Relaxed structures from a DFT study of one H2O molecule in amorphous SiO2 of ordinary density, built by bond switching

They can include metastable forms, forms that only their symmetry keeps from distorting, and reference structures, such as a clean host or a free molecule. Many lattices were held, and may come from another functional. Learned potentials proposed many of the starting structures, and made any amorphous part.

A cell of the film with one added H2O (2 H, 73 O and 36 Si atoms), relaxed in r2SCAN+rVV10:
111
Lattice="11.4902 0.0023 0.0494 0.0017 11.7105 0.0344 0.0495 0.0341 11.5699" pbc="T T T"
O 4.96 4.166 0.24
O 2.56 5.837 0.207
Si 6.054 7.617 0.223
O 0.739 7.679 0.249
Si 1.252 2.069 0.349
Si 4.321 2.672 0.386
O 2.733 2.686 0.627
O 1.298 0.514 0.823
O 5.077 6.68 1.111
O 0.194 2.992 1.171
Si 8.126 4.193 1.158
Si 1.537 6.611 1.203
O 7.069 8.392 1.175
Si 6.792 1.514 1.452
Si 5.329 5.136 1.495
O 5.226 1.996 1.587
O 7.91 2.665 1.601
O 9.608 4.678 1.55
O 6.916 5.033 1.857
O 0.574 5.516 1.91
Si 11.076 4.238 2.08
O 9.258 9.311 2.052
O 2.392 7.457 2.315
Si 1.249 11.521 2.307
Si 7.826 8.721 2.536
O 2.163 10.172 2.466
O 7.128 0.507 2.645
O 11.194 11.072 2.595
O 4.332 4.704 2.662
O 0.172 8.485 2.802
H 4.559 7.484 3.01
Si 10.544 9.63 2.955
Si 1.747 8.72 3.111
O 1.724 0.955 3.296
O 7.033 9.797 3.446
O 7.955 7.421 3.479
O 10.868 3.799 3.632
O 4.848 7.565 3.932
H 5.235 8.447 4.026
Si 7.142 11.311 4.006
O 3.416 2.781 4.21
Si 4.179 4.203 4.178
O 10.095 9.625 4.495
Si 2.443 1.568 4.598
O 8.342 3.763 4.553
O 1.963 8.77 4.705
O 5.667 4.04 4.779
Si 9.915 3.613 4.935
O 3.25 5.296 4.886
O 5.825 11.585 4.89
O 8.478 11.566 4.906
Si 8.227 7.165 5.048
O 9.83 6.909 5.124
O 3.279 0.393 5.302
Si 7.101 4.33 5.448
Si 9.809 10.824 5.518
O 1.287 2.066 5.614
O 10.117 2.189 5.635
O 7.367 5.916 5.607
O 0.878 6.242 5.673
O 4.174 9.644 5.698
O 11.174 11.665 5.724
Si 4.536 11.226 5.783
O 7.809 8.418 5.989
O 10.356 4.619 6.125
Si 2.402 5.89 6.105
Si 2.827 8.813 6.079
Si 10.821 6.159 6.152
Si 11.402 1.454 6.258
O 3.079 7.29 6.586
O 7.112 3.587 6.888
O 9.561 10.15 6.958
O 2.383 4.737 7.236
Si 8.261 9.262 7.298
O 2.053 9.591 7.293
O 4.828 11.514 7.348
O 10.598 6.793 7.62
O 7.15 10.358 7.645
O 4.622 3.363 7.698
O 11.451 1.533 7.879
Si 6.168 3.378 8.18
Si 3.127 3.69 8.218
O 2.41 2.258 8.309
Si 5.713 10.56 8.308
O 8.589 8.297 8.538
O 5.106 9.062 8.478
Si 9.53 7.01 8.812
Si 1.182 1.393 8.901
Si 1.753 9.943 8.857
O 6.636 2.022 8.956
O 8.589 5.72 8.958
O 1.544 11.529 9.035
O 6.266 4.64 9.183
O 0.499 9.089 9.446
O 1.379 6.553 9.566
O 3.085 4.441 9.658
O 3.943 6.955 9.68
O 5.802 11.318 9.721
Si 4.276 8.538 9.763
O 2.967 9.472 9.833
Si 7.423 5.372 10.016
Si 6.05 1.118 10.175
Si 2.77 5.939 10.161
O 10.349 7.213 10.185
Si 0.398 7.674 10.244
O 0.852 2.03 10.359
O 4.654 1.84 10.613
O 6.887 6.731 10.716
O 8.018 4.368 11.127
O 5.179 8.758 11.081
O 6.99 0.992 11.495

A cell of the film with one added H2O (2 H, 73 O and 36 Si atoms), relaxed in r2SCAN+rVV10:
111
Lattice="11.4902 0.0023 0.0494 0.0017 11.7105 0.0344 0.0495 0.0341 11.5699" pbc="T T T"
O 4.948 4.164 0.225
O 2.554 5.837 0.201
Si 6.049 7.626 0.228
O 0.719 7.663 0.264
Si 1.245 2.052 0.367
Si 4.311 2.672 0.381
O 2.724 2.679 0.631
O 1.291 0.5 0.845
Si 8.141 4.206 1.129
O 5.08 6.682 1.109
O 0.185 2.979 1.188
Si 1.54 6.605 1.211
O 7.064 8.407 1.172
Si 6.786 1.522 1.44
O 7.912 2.671 1.538
Si 5.329 5.14 1.475
O 5.222 2.006 1.582
O 9.616 4.673 1.571
O 6.922 5.031 1.823
O 0.592 5.499 1.929
Si 11.083 4.232 2.102
O 9.267 9.252 2.059
O 2.394 7.451 2.322
Si 1.232 11.514 2.33
Si 7.808 8.724 2.539
O 2.154 10.175 2.492
O 11.178 11.053 2.611
O 7.131 0.552 2.658
O 4.36 4.685 2.659
O 0.173 8.471 2.825
Si 10.537 9.606 2.967
Si 1.749 8.712 3.115
O 1.696 0.968 3.306
O 7.062 9.833 3.434
O 7.859 7.425 3.5
O 10.873 3.801 3.662
Si 7.148 11.334 4.002
O 3.39 2.802 4.234
Si 4.183 4.203 4.176
O 10.066 9.608 4.504
Si 2.437 1.564 4.604
O 8.349 3.757 4.586
O 1.97 8.745 4.71
O 5.665 4.034 4.795
O 3.3 5.361 4.859
O 5.831 11.589 4.892
O 8.486 11.595 4.899
Si 9.922 3.613 4.965
O 9.822 6.853 5.039
Si 8.222 7.156 5.047
O 3.283 0.374 5.268
Si 7.098 4.322 5.469
Si 9.802 10.831 5.506
O 1.296 2.05 5.643
O 7.349 5.914 5.611
O 0.882 6.234 5.648
O 10.13 2.202 5.691
O 4.167 9.619 5.677
O 11.179 11.661 5.673
Si 4.536 11.202 5.76
O 7.867 8.393 6.027
Si 2.409 5.893 6.087
Si 10.82 6.183 6.118
Si 2.813 8.819 6.095
O 10.357 4.631 6.162
Si 11.412 1.423 6.269
O 3.081 7.291 6.584
O 7.107 3.587 6.912
O 9.561 10.194 6.963
O 2.401 4.718 7.185
Si 8.281 9.282 7.318
O 2.036 9.591 7.305
O 4.805 11.491 7.33
O 10.563 6.882 7.547
O 7.139 10.359 7.625
O 4.611 3.359 7.721
O 11.448 1.441 7.889
H 10.676 4.099 8.14
Si 6.154 3.378 8.202
Si 3.104 3.691 8.216
O 2.394 2.257 8.318
Si 5.701 10.55 8.291
O 5.107 9.048 8.468
O 8.62 8.357 8.584
Si 9.54 7.04 8.793
Si 1.183 1.381 8.917
O 11.201 4.214 8.949
O 8.557 5.774 8.898
Si 1.754 9.941 8.878
O 6.63 2.02 8.97
O 1.593 11.529 9.064
O 6.271 4.639 9.202
O 1.434 6.637 9.547
O 0.483 9.123 9.481
H 10.727 3.712 9.626
O 3.063 4.454 9.644
O 3.99 6.933 9.692
O 5.784 11.311 9.702
Si 4.29 8.522 9.761
O 2.967 9.434 9.832
Si 7.433 5.406 9.998
Si 6.031 1.103 10.175
Si 2.778 5.953 10.156
O 10.37 7.193 10.162
Si 0.406 7.687 10.251
O 0.83 1.991 10.383
O 4.638 1.829 10.613
O 6.894 6.749 10.715
O 8.089 4.415 11.093
O 5.188 8.771 11.074
O 6.968 0.964 11.496

A cell of the film with one added H2O (2 H, 73 O and 36 Si atoms), relaxed in r2SCAN+rVV10:
111
Lattice="11.4902 0.0023 0.0494 0.0017 11.7105 0.0344 0.0495 0.0341 11.5699" pbc="T T T"
H 2.162 10.642 0.079
O 2.591 5.862 0.202
Si 5.97 7.648 0.227
O 2.343 9.698 0.206
O 4.968 4.185 0.254
O 0.581 7.484 0.264
H 3.304 9.633 0.313
Si 1.276 2.056 0.385
Si 4.329 2.69 0.375
O 2.741 2.718 0.617
O 1.401 0.515 0.918
O 6.968 8.507 1.128
O 0.19 2.942 1.204
Si 8.147 4.218 1.159
Si 1.523 6.566 1.215
O 5.089 6.688 1.173
Si 6.78 1.523 1.456
O 7.913 2.668 1.513
Si 5.337 5.143 1.525
O 5.218 2.015 1.586
O 9.633 4.66 1.599
O 6.926 5.019 1.887
O 0.65 5.423 1.984
O 9.174 9.42 1.98
Si 11.092 4.189 2.133
O 2.329 7.504 2.285
Si 1.215 11.601 2.442
Si 7.755 8.805 2.485
O 0.098 8.593 2.642
O 11.133 11.187 2.57
O 7.09 0.593 2.715
O 4.342 4.703 2.694
O 2.111 10.288 2.798
Si 10.475 9.729 2.865
Si 1.647 8.74 3.086
O 1.642 1.095 3.38
O 7.904 7.492 3.42
O 6.984 9.856 3.425
O 10.846 3.723 3.677
Si 7.08 11.34 4.039
Si 4.167 4.267 4.228
O 3.328 2.899 4.324
O 10.052 9.674 4.414
O 8.297 3.704 4.561
Si 2.389 1.654 4.693
O 1.765 8.564 4.682
O 5.646 4.053 4.828
O 3.344 5.462 4.927
O 5.745 11.543 4.921
O 8.425 11.584 4.935
Si 9.866 3.579 4.968
O 9.845 6.911 5.006
Si 8.241 7.197 4.974
O 3.25 0.48 5.369
Si 7.096 4.342 5.461
O 7.378 5.936 5.518
Si 9.794 10.851 5.471
O 3.928 9.638 5.603
O 1.232 2.123 5.719
O 0.85 6.125 5.671
O 11.156 11.706 5.651
O 10.058 2.2 5.76
Si 4.432 11.175 5.78
O 7.852 8.422 5.966
Si 2.59 8.821 6.041
O 10.245 4.645 6.122
Si 2.384 5.905 6.142
Si 10.779 6.16 6.094
Si 11.361 1.444 6.316
O 2.929 7.351 6.67
O 7.107 3.65 6.929
O 9.616 10.15 6.908
O 1.708 9.658 7.129
O 2.435 4.71 7.227
Si 8.29 9.305 7.256
O 4.749 11.32 7.361
O 10.528 6.85 7.531
O 7.208 10.453 7.558
O 4.627 3.312 7.748
O 11.43 1.419 7.938
Si 6.175 3.375 8.22
Si 3.124 3.647 8.235
O 2.381 2.224 8.318
Si 5.783 10.491 8.285
O 8.589 8.379 8.532
O 5.45 8.904 8.492
Si 1.71 9.898 8.746
Si 9.488 7.055 8.751
Si 1.188 1.328 8.936
O 8.499 5.799 8.896
O 6.658 2.009 8.977
O 1.59 11.474 9.091
O 6.251 4.619 9.246
O 3.126 9.357 9.267
O 0.556 9.054 9.509
O 1.4 6.53 9.553
O 3.992 6.829 9.584
Si 4.361 8.404 9.581
O 3.043 4.38 9.682
O 5.82 11.289 9.686
Si 7.397 5.435 10.018
O 10.336 7.187 10.105
Si 6.052 1.084 10.176
Si 2.78 5.901 10.153
Si 0.385 7.614 10.246
O 0.865 1.95 10.403
O 4.661 1.828 10.616
O 6.821 6.786 10.706
O 8.077 4.495 11.137
O 4.998 8.699 11.054
O 6.955 0.927 11.523

A cell of the film with one added H2O (2 H, 73 O and 36 Si atoms), relaxed in r2SCAN+rVV10:
111
Lattice="11.4902 0.0023 0.0494 0.0017 11.7105 0.0344 0.0495 0.0341 11.5699" pbc="T T T"
O 0.871 7.676 0.143
H 0.463 9.696 0.147
O 5.008 4.149 0.247
O 2.616 5.786 0.195
Si 1.292 2.097 0.348
Si 6.067 7.615 0.261
O 11.062 10.07 0.25
Si 4.387 2.648 0.388
O 2.796 2.646 0.622
O 1.237 0.557 0.868
O 0.254 3.065 1.135
Si 8.168 4.194 1.159
Si 1.611 6.622 1.162
O 5.113 6.662 1.15
O 7.088 8.4 1.199
Si 6.861 1.495 1.463
Si 5.369 5.12 1.506
O 5.292 1.976 1.591
O 7.974 2.657 1.583
O 9.642 4.7 1.554
O 6.955 5.011 1.874
O 0.605 5.576 1.886
Si 11.122 4.288 2.066
O 9.215 9.398 2.158
O 2.436 7.503 2.261
O 2.173 10.234 2.448
Si 1.253 11.586 2.371
Si 7.799 8.75 2.584
O 7.203 0.512 2.673
O 4.383 4.652 2.672
O 0.2 8.55 2.709
O 11.219 11.176 2.798
Si 1.771 8.758 3.049
Si 10.568 9.688 2.959
O 1.823 1.034 3.291
O 7.924 7.431 3.511
O 6.983 9.805 3.491
O 10.935 3.828 3.616
Si 7.191 11.309 4.034
Si 4.252 4.215 4.207
O 3.483 2.81 4.324
O 10.205 9.57 4.535
Si 2.513 1.576 4.639
O 8.409 3.767 4.556
O 2.024 8.748 4.642
O 5.742 4.07 4.799
Si 9.985 3.607 4.919
O 3.366 5.381 4.874
O 8.556 11.512 4.905
O 5.901 11.649 4.942
O 9.895 6.847 5.058
Si 8.297 7.155 5.055
O 3.331 0.366 5.299
Si 7.181 4.325 5.47
Si 9.891 10.785 5.531
O 1.345 2.052 5.647
O 10.184 2.169 5.591
O 7.437 5.913 5.639
O 4.247 9.617 5.612
O 0.94 6.223 5.696
Si 4.599 11.201 5.771
O 11.243 11.645 5.756
O 7.927 8.394 6.025
Si 2.88 8.833 6.018
O 10.432 4.589 6.128
Si 2.475 5.899 6.107
Si 10.87 6.138 6.134
Si 11.449 1.442 6.263
O 3.125 7.322 6.57
O 7.19 3.571 6.904
O 9.634 10.154 6.992
O 2.505 4.717 7.207
O 2.128 9.657 7.209
Si 8.335 9.267 7.326
O 4.839 11.439 7.356
O 10.588 6.798 7.579
O 7.2 10.355 7.624
O 4.699 3.292 7.693
O 11.479 1.548 7.885
Si 6.24 3.348 8.192
Si 3.208 3.647 8.201
O 2.459 2.228 8.299
Si 5.77 10.525 8.31
O 5.201 9.013 8.5
O 8.642 8.324 8.588
Si 9.553 7.007 8.805
Si 1.811 9.928 8.781
Si 1.219 1.38 8.892
O 6.721 2.001 8.975
O 8.586 5.738 8.951
O 1.533 11.5 9.031
O 6.297 4.617 9.19
O 0.602 8.969 9.287
O 1.422 6.428 9.523
O 3.177 4.392 9.643
O 3.963 6.941 9.67
O 5.868 11.296 9.716
Si 4.319 8.518 9.762
O 3.027 9.484 9.768
Si 7.437 5.382 10.026
Si 2.829 5.882 10.147
Si 6.124 1.09 10.186
O 10.418 7.152 10.156
Si 0.47 7.599 10.152
O 0.903 2.014 10.355
O 4.728 1.816 10.617
O 6.89 6.732 10.733
O 8.057 4.383 11.129
O 5.171 8.738 11.112
O 7.054 0.954 11.512
H 11.214 11.035 11.578

A cell of the film with one added H2O (2 H, 73 O and 36 Si atoms), relaxed in r2SCAN+rVV10:
111
Lattice="11.6134 0.1651 0.2211 0.1657 11.8812 -0.0289 0.2211 -0.0281 11.6669" pbc="T T T"
Si 5.821 10.814 0.425
O 10.483 6.229 0.615
Si 11.576 2.874 1.029
Si 1.087 9.686 0.956
Si 9.512 5.052 1.101
O 11.641 8.629 1.071
O 4.487 2.278 1.204
O 7.211 11.133 1.173
O 11.194 1.326 1.254
O 6.424 4.366 1.515
O 2.475 9.093 1.464
O 4.782 10.311 1.544
O 1.351 3.05 1.567
O 10.424 3.833 1.648
O 0.602 10.772 2.042
O 9.679 11.357 1.976
O 8.562 5.662 2.272
Si 10.91 0.189 2.361
Si 3.759 9.388 2.376
Si 8.147 11.663 2.354
O 7.824 1.39 2.563
O 4.33 7.897 2.668
Si 4.257 2.12 2.787
Si 7.172 5.006 2.808
O 3.405 0.766 3.037
Si 1.767 3.554 3.053
O 1.499 5.135 3.164
O 3.355 3.365 3.279
O 6.177 6.06 3.489
O 6.556 8.648 3.538
O 5.595 2.065 3.686
O 11.495 7.325 3.72
Si 5.469 7.486 3.736
O 10.906 0.845 3.835
Si 7.202 2.216 3.818
O 7.556 3.791 3.803
O 9.119 8.625 3.826
O 3.392 10.177 3.77
O 7.791 10.914 3.756
O 0.942 2.686 4.155
Si 1.027 6.245 4.222
Si 7.76 9.386 4.285
Si 3.235 11.714 4.291
Si 10.16 7.676 4.577
Si 0.367 1.258 4.683
O 2.224 7.19 4.747
O 1.569 0.178 4.843
O 7.864 1.575 5.131
O 9.517 6.244 5.083
O 4.817 7.511 5.211
O 4.096 0.227 5.503
O 0.356 5.454 5.48
Si 3.371 7.296 5.891
O 10.667 8.458 5.911
O 7.486 9.256 5.873
Si 10.43 5.495 6.227
O 11.201 1.633 6.302
O 10.032 3.987 6.518
O 3.378 5.856 6.645
Si 7.699 1.134 6.677
Si 4.859 0.356 6.92
O 3.107 8.544 6.914
O 6.119 1.397 6.978
O 8.152 11.452 6.95
Si 7.145 10.193 7.154
O 5.619 10.759 7.171
Si 10.275 2.568 7.253
Si 10.843 7.946 7.433
O 8.8 1.962 7.518
O 10.316 6.411 7.567
O 0.782 7.806 7.618
O 4.099 3.577 7.871
O 3.843 0.914 8.047
Si 3.849 5.166 8.018
Si 2.035 8.675 8.133
O 9.982 8.941 8.35
O 5.202 5.919 8.517
O 7.277 9.348 8.502
O 1.536 10.17 8.541
O 11.027 2.746 8.669
Si 3.596 2.333 8.791
O 2.014 2.551 8.944
O 2.719 5.417 9.173
Si 0.567 2.143 9.487
O 2.665 8.041 9.477
O 0.574 0.547 9.697
Si 0.796 10.844 9.832
Si 10.156 9.093 9.945
O 8.03 0.124 9.99
Si 7.238 8.876 10.033
H 9.15 11.854 10.035
Si 5.654 6.21 10.05
O 6.785 7.334 10.082
O 4.335 2.357 10.234
O 10.854 10.532 10.207
Si 2.807 6.629 10.258
H 7.868 0.982 10.413
O 11.15 7.893 10.382
O 6.308 4.87 10.63
O 8.729 8.994 10.666
O 0.301 2.91 10.885
O 4.305 6.588 10.902
O 6.203 9.663 10.963
O 1.542 10.388 11.19
O 6.791 2.464 11.315
O 1.597 6.488 11.319
O 5.335 0.222 11.364
Si 5.278 1.82 11.43
O 8.742 4.394 11.617
Si 7.158 4.016 11.676
Si 11.741 7.307 11.771

A cell of the film with one added H2O (2 H, 73 O and 36 Si atoms), relaxed in r2SCAN+rVV10:
111
Lattice="11.6134 0.1651 0.2211 0.1657 11.8812 -0.0289 0.2211 -0.0281 11.6669" pbc="T T T"
Si 5.83 10.816 0.409
O 10.492 6.202 0.687
Si 11.588 2.871 1.023
Si 1.113 9.674 0.962
Si 9.506 5.018 1.133
O 11.682 8.607 1.066
O 7.266 11.164 1.062
O 4.476 2.251 1.181
O 11.367 1.304 1.302
O 2.525 9.105 1.441
O 1.354 3.15 1.536
O 6.419 4.335 1.543
O 4.842 10.319 1.572
O 10.391 3.77 1.654
O 9.716 11.386 1.923
O 0.609 10.717 2.082
O 8.558 5.619 2.315
Si 8.179 11.685 2.278
Si 10.955 0.176 2.365
Si 3.787 9.397 2.382
O 7.825 1.401 2.532
O 4.354 7.907 2.684
Si 4.243 2.105 2.764
Si 7.16 4.975 2.841
O 3.372 0.762 3.012
Si 1.771 3.577 3.039
O 1.533 5.158 3.202
O 3.358 3.359 3.263
O 6.159 6.034 3.512
O 6.605 8.605 3.535
O 5.583 2.019 3.658
O 11.527 7.355 3.738
O 7.785 10.909 3.657
O 10.893 0.816 3.845
Si 7.186 2.181 3.806
O 7.523 3.76 3.845
Si 5.487 7.478 3.752
O 9.166 8.667 3.819
O 3.397 10.185 3.767
O 0.93 2.684 4.113
Si 1.049 6.27 4.247
Si 7.787 9.407 4.246
Si 3.218 11.724 4.279
Si 10.189 7.708 4.585
Si 0.354 1.267 4.671
O 1.56 0.19 4.845
O 2.243 7.222 4.769
O 7.84 1.501 5.109
O 9.533 6.279 5.079
O 4.838 7.541 5.23
O 4.088 0.25 5.48
O 0.364 5.483 5.501
O 7.517 9.332 5.84
Si 3.392 7.312 5.908
O 10.675 8.484 5.93
Si 10.43 5.52 6.228
O 11.184 1.659 6.284
O 10.023 4.011 6.499
O 3.4 5.859 6.634
Si 7.682 1.152 6.677
Si 4.841 0.372 6.9
O 3.12 8.543 6.95
O 6.1 1.417 6.968
Si 7.132 10.21 7.144
O 5.607 10.772 7.141
O 8.131 11.49 7.067
Si 10.267 2.595 7.243
Si 10.844 7.958 7.448
O 8.778 2.003 7.494
O 10.3 6.429 7.571
O 0.782 7.804 7.641
O 4.069 3.563 7.854
O 3.825 0.906 8.035
Si 3.842 5.153 8.008
Si 2.034 8.674 8.156
O 9.987 8.953 8.37
O 5.201 5.886 8.524
O 7.246 9.344 8.484
O 11.033 2.778 8.643
O 1.53 10.165 8.562
Si 3.565 2.323 8.783
O 1.991 2.534 8.954
O 2.707 5.418 9.153
Si 0.528 2.139 9.492
O 2.649 8.04 9.507
O 0.559 0.54 9.687
Si 0.797 10.847 9.855
Si 7.212 8.854 10.014
Si 10.148 9.085 9.969
Si 5.636 6.187 10.058
O 6.768 7.317 10.077
O 4.337 2.351 10.212
Si 2.789 6.61 10.257
O 10.868 10.501 10.266
O 11.086 7.846 10.418
O 6.29 4.865 10.663
O 8.695 9.034 10.651
H 9.521 0.315 10.818
O 9.393 1.267 10.936
H 8.438 1.43 10.923
O 0.302 2.92 10.885
O 4.286 6.57 10.902
O 6.187 9.67 10.934
O 1.557 10.411 11.213
O 5.355 0.215 11.322
O 6.789 2.464 11.313
O 1.576 6.445 11.307
Si 5.279 1.817 11.406
O 8.726 4.421 11.631
Si 7.155 4.012 11.697
Si 11.732 7.274 11.791

A cell of the film with one added H2O (2 H, 73 O and 36 Si atoms), relaxed in r2SCAN+rVV10:
111
Lattice="11.6134 0.1651 0.2211 0.1657 11.8812 -0.0289 0.2211 -0.0281 11.6669" pbc="T T T"
Si 5.847 10.786 0.448
O 10.519 6.243 0.637
Si 1.11 9.715 0.949
Si 11.529 2.872 1.036
Si 9.51 5.086 1.092
O 11.657 8.663 1.073
O 4.522 2.227 1.2
O 7.265 11.067 1.157
O 11.124 1.329 1.254
O 6.402 4.444 1.446
O 2.495 9.114 1.462
O 1.309 3.021 1.579
O 4.804 10.321 1.574
O 10.392 3.85 1.651
O 0.632 10.81 2.03
O 9.689 11.314 2.046
O 8.546 5.722 2.238
Si 10.906 0.193 2.375
Si 3.769 9.391 2.391
Si 8.148 11.629 2.372
O 7.789 1.347 2.559
O 4.328 7.894 2.679
Si 4.265 2.121 2.782
Si 7.171 5.018 2.758
O 3.407 0.772 3.045
Si 1.757 3.544 3.047
O 3.351 3.373 3.231
O 1.477 5.125 3.152
O 6.168 6.032 3.491
O 6.542 8.617 3.583
O 5.591 2.102 3.697
O 7.625 3.769 3.667
O 11.469 7.313 3.717
Si 5.456 7.451 3.748
O 10.918 0.861 3.842
Si 7.204 2.224 3.801
O 3.398 10.178 3.783
O 7.749 10.895 3.771
O 9.105 8.624 3.853
O 0.967 2.686 4.182
Si 1.005 6.233 4.21
Si 7.742 9.374 4.312
Si 3.232 11.718 4.294
Si 10.147 7.667 4.591
Si 0.375 1.261 4.698
O 2.204 7.18 4.732
O 1.569 0.171 4.854
O 7.861 1.577 5.119
O 9.498 6.239 5.101
O 4.799 7.452 5.222
O 4.095 0.238 5.501
O 0.343 5.448 5.475
Si 3.34 7.273 5.884
O 10.67 8.442 5.924
O 7.483 9.264 5.907
Si 10.421 5.484 6.233
O 11.203 1.626 6.314
O 6.647 4.067 6.394
O 10.033 3.975 6.518
Si 7.683 1.181 6.669
H 6.739 4.989 6.67
O 3.312 5.837 6.652
Si 4.84 0.363 6.922
O 3.095 8.533 6.897
O 6.097 1.41 6.99
H 5.95 3.696 6.955
O 8.117 11.495 6.987
Si 7.13 10.222 7.166
O 5.596 10.765 7.178
Si 10.275 2.563 7.263
Si 10.841 7.933 7.447
O 8.804 1.951 7.538
O 10.315 6.397 7.577
O 0.78 7.8 7.639
O 4.109 3.583 7.902
O 3.818 0.922 8.043
Si 3.81 5.174 8.025
Si 2.038 8.676 8.129
O 9.975 8.926 8.362
O 5.176 5.944 8.476
O 7.28 9.43 8.543
O 1.554 10.175 8.531
O 11.043 2.755 8.667
Si 3.596 2.327 8.821
O 2.025 2.582 8.99
O 2.712 5.42 9.203
Si 0.567 2.15 9.5
O 2.69 8.049 9.467
O 0.608 0.553 9.687
Si 0.814 10.851 9.826
Si 5.665 6.209 10.009
O 6.811 7.323 10.018
Si 7.251 8.864 10.042
Si 10.171 9.105 9.954
O 4.373 2.318 10.239
O 10.886 10.525 10.21
Si 2.825 6.649 10.27
O 11.151 7.893 10.395
O 6.329 4.857 10.54
O 8.737 9.015 10.674
O 0.275 2.909 10.895
O 4.336 6.596 10.885
O 6.208 9.619 10.994
O 1.578 10.404 11.181
O 5.435 0.199 11.345
O 6.824 2.484 11.314
O 1.626 6.529 11.341
Si 5.344 1.801 11.428
Si 7.173 4.04 11.63
O 8.751 4.449 11.589
Si 11.76 7.332 11.786

A cell of the film with one added H2O (2 H, 73 O and 36 Si atoms), relaxed in r2SCAN+rVV10:
111
Lattice="11.6134 0.1651 0.2211 0.1657 11.8812 -0.0289 0.2211 -0.0281 11.6669" pbc="T T T"
Si 5.866 10.813 0.43
O 10.582 6.192 0.769
O 6.634 7.204 0.905
H 5.725 7.522 1.027
Si 1.121 9.704 0.955
O 4.495 2.226 1.143
Si 11.525 2.846 1.054
O 11.701 8.63 1.061
Si 9.532 5.052 1.182
H 7.209 7.917 1.216
O 7.284 11.058 1.159
O 11.191 1.288 1.28
O 2.53 9.131 1.445
O 1.318 3.049 1.548
O 6.41 4.399 1.488
O 4.82 10.367 1.568
O 10.382 3.781 1.722
O 9.699 11.311 2.05
O 0.629 10.753 2.077
O 8.573 5.675 2.336
Si 10.927 0.162 2.399
Si 3.787 9.435 2.389
Si 8.162 11.64 2.372
O 7.816 1.365 2.541
Si 4.247 2.119 2.725
O 4.382 7.944 2.671
Si 7.141 5.042 2.786
O 3.368 0.784 3.007
Si 1.76 3.561 3.023
O 1.491 5.145 3.14
O 3.356 3.381 3.198
O 5.579 2.053 3.63
O 6.132 6.032 3.553
O 6.59 8.617 3.623
O 11.497 7.354 3.719
Si 7.182 2.229 3.767
O 7.524 3.798 3.754
Si 5.471 7.478 3.785
O 3.408 10.206 3.781
O 7.753 10.917 3.778
O 10.919 0.841 3.86
O 9.149 8.675 3.858
O 0.961 2.694 4.149
Si 1.025 6.255 4.2
Si 7.781 9.401 4.341
Si 3.236 11.75 4.281
Si 10.176 7.699 4.597
Si 0.379 1.274 4.694
O 2.218 7.209 4.72
O 1.58 0.194 4.863
O 7.841 1.623 5.101
O 9.52 6.268 5.078
O 4.786 7.526 5.241
O 4.115 0.287 5.466
O 0.358 5.462 5.457
Si 3.331 7.299 5.898
O 7.552 9.28 5.939
O 10.682 8.449 5.951
Si 10.433 5.493 6.201
O 11.208 1.641 6.311
O 10.037 3.98 6.454
Si 7.686 1.218 6.649
O 3.3 5.848 6.627
Si 4.859 0.385 6.891
O 3.064 8.544 6.924
O 8.169 11.545 6.932
O 6.105 1.446 6.98
O 5.641 10.789 7.103
Si 10.28 2.593 7.243
Si 7.184 10.282 7.162
O 8.787 2.023 7.513
Si 10.836 7.904 7.467
O 10.316 6.367 7.564
O 0.768 7.769 7.675
O 3.934 3.515 7.808
O 3.822 0.87 8.031
Si 3.761 5.109 7.98
Si 2.01 8.669 8.159
O 5.16 5.772 8.447
O 9.954 8.855 8.407
O 11.046 2.798 8.645
O 7.365 9.648 8.608
O 1.489 10.155 8.567
Si 3.565 2.277 8.797
O 2.002 2.435 9.094
O 2.675 5.41 9.164
Si 0.497 2.107 9.52
O 2.669 8.044 9.495
O 0.399 0.508 9.677
O 6.676 7.415 9.686
Si 5.673 6.197 9.926
Si 0.729 10.817 9.858
Si 7.22 8.877 10.006
Si 10.135 8.984 10.007
O 4.425 2.336 10.169
Si 2.824 6.616 10.248
O 10.841 10.4 10.299
O 11.109 7.765 10.44
O 6.437 4.953 10.559
O 8.689 8.869 10.708
O 4.349 6.566 10.832
O 6.2 9.609 11.009
O 11.809 3.045 11.128
O 1.549 10.446 11.207
O 5.495 0.226 11.311
O 6.836 2.539 11.299
O 1.652 6.474 11.349
Si 5.37 1.832 11.382
Si 7.202 4.086 11.659
O 8.788 4.454 11.655
Si 11.787 7.265 11.824
